Relaxed crystal structures

Ba2SrMoO6 (Fm-3m), relaxed in PBE:
{"group": "Fm-3m", "cell": {"a": 8.656}, "sites": [["Ba", "8c", 0.25, 0.25, 0.25], ["Sr", "4b", 0.5, 0.5, 0.5], ["Mo", "4a", 0, 0, 0], ["O", "24e", 0.2231, 0, 0]]}

Ba2LaMoO6 (Fm-3m), relaxed in PBE:
{"group": "Fm-3m", "cell": {"a": 8.673}, "sites": [["Ba", "8c", 0.25, 0.25, 0.25], ["La", "4b", 0.5, 0.5, 0.5], ["Mo", "4a", 0, 0, 0], ["O", "24e", 0.2275, 0, 0]]}

La2MoO5 (I4/m), relaxed in PBE:
{"group": "I4/m", "cell": {"a": 8.972, "c": 6.107}, "sites": [["La", "8h", 0.3913, 0.1792, 0], ["Mo", "4e", 0, 0, 0.2014], ["O", "16i", 0.1882, 0.0937, 0.2661], ["O", "4d", 0, 0.5, 0.25]]}

La4Mo2O9 (I-4), relaxed in PBE:
{"group": "I-4", "cell": {"a": 8.782, "c": 6.304}, "sites": [["La", "8g", 0.3706, 0.1955, -0.0316], ["Mo", "4e", 0, 0, 0.1821], ["O", "8g", 0.2127, 0.0903, 0.257], ["O", "8g", 0.1916, 0.0875, 0.7212], ["O", "2c", 0, 0.5, 0.25]]}

La2MoO4F (I4/m), no spin, relaxed in PBE:
{"group": "I4/m", "cell": {"a": 8.906, "c": 6.18}, "sites": [["La", "8h", 0.3764, 0.2005, 0], ["Mo", "4e", 0, 0, 0.1825], ["O", "16i", 0.1983, 0.0925, 0.2648], ["F", "4d", 0, 0.5, 0.25]]}

MoB2O6 (I41), relaxed in PBE:
{"group": "I4_1", "cell": {"a": 10.613, "c": 8.935}, "sites": [["B", "8b", -0.1996, 0.1811, 0], ["Mo", "4a", 0, 0, -0.1566], ["O", "8b", -0.2177, 0.2137, 0.1473], ["O", "8b", -0.0955, 0.1099, -0.0361], ["O", "8b", 0.0978, 0.0833, -0.2694]]}

Mn4Mo3O13 (I-42m), relaxed in PBE:
{"group": "I-42m", "cell": {"a": 8.772, "c": 8.628}, "sites": [["Mn", "8i", 0.1366, 0.1366, 0.1383], ["Mo", "2b", 0, 0, 0.5], ["Mo", "4d", 0, 0.5, 0.25], ["O", "2a", 0, 0, 0], ["O", "8i", 0.1129, 0.1129, 0.3719], ["O", "16j", 0.3575, 0.0908, 0.1349]]}

Ba4Mo3O13 (I-43m), relaxed in PBE:
{"group": "I-43m", "cell": {"a": 8.918}, "sites": [["Ba", "8c", 0.1648, 0.1648, 0.1648], ["Mo", "6b", 0, 0.5, 0.5], ["O", "2a", 0, 0, 0], ["O", "24g", 0.1106, 0.1106, 0.6241]]}

Mg4Mo3O13 (I-42m), relaxed in PBE:
{"group": "I-42m", "cell": {"a": 8.695, "c": 8.621}, "sites": [["Mg", "8i", 0.1358, 0.1358, 0.1416], ["Mo", "2b", 0, 0, 0.5], ["Mo", "4d", 0, 0.5, 0.25], ["O", "2a", 0, 0, 0], ["O", "8i", 0.1132, 0.1132, 0.3721], ["O", "16j", 0.3562, 0.0893, 0.1349]]}

Mg4Mo3O13 (P-43m), no spin, relaxed in PBE:
{"group": "P-43m", "cell": {"a": 8.482}, "sites": [["Mg", "4e", 0.1446, 0.1446, 0.1446], ["Mo", "3d", 0.5, 0, 0], ["O", "1a", 0, 0, 0], ["O", "12i", 0.1169, 0.1169, 0.3725]]}

Ba3MoO6 (Fm-3m), relaxed in PBE:
{"group": "Fm-3m", "cell": {"a": 8.892}, "sites": [["Ba", "8c", 0.25, 0.25, 0.25], ["Ba", "4b", 0.5, 0.5, 0.5], ["Mo", "4a", 0, 0, 0], ["O", "24e", 0.2171, 0, 0]]}

Ba2SrMoO6 (I4/m), no spin, relaxed in PBE:
{"group": "I4/m", "cell": {"a": 6.055, "c": 8.748}, "sites": [["Ba", "4d", 0, 0.5, 0.25], ["Sr", "2b", 0, 0, 0.5], ["Mo", "2a", 0, 0, 0], ["O", "4e", 0, 0, 0.2223], ["O", "8h", 0.1626, 0.2758, 0]]}
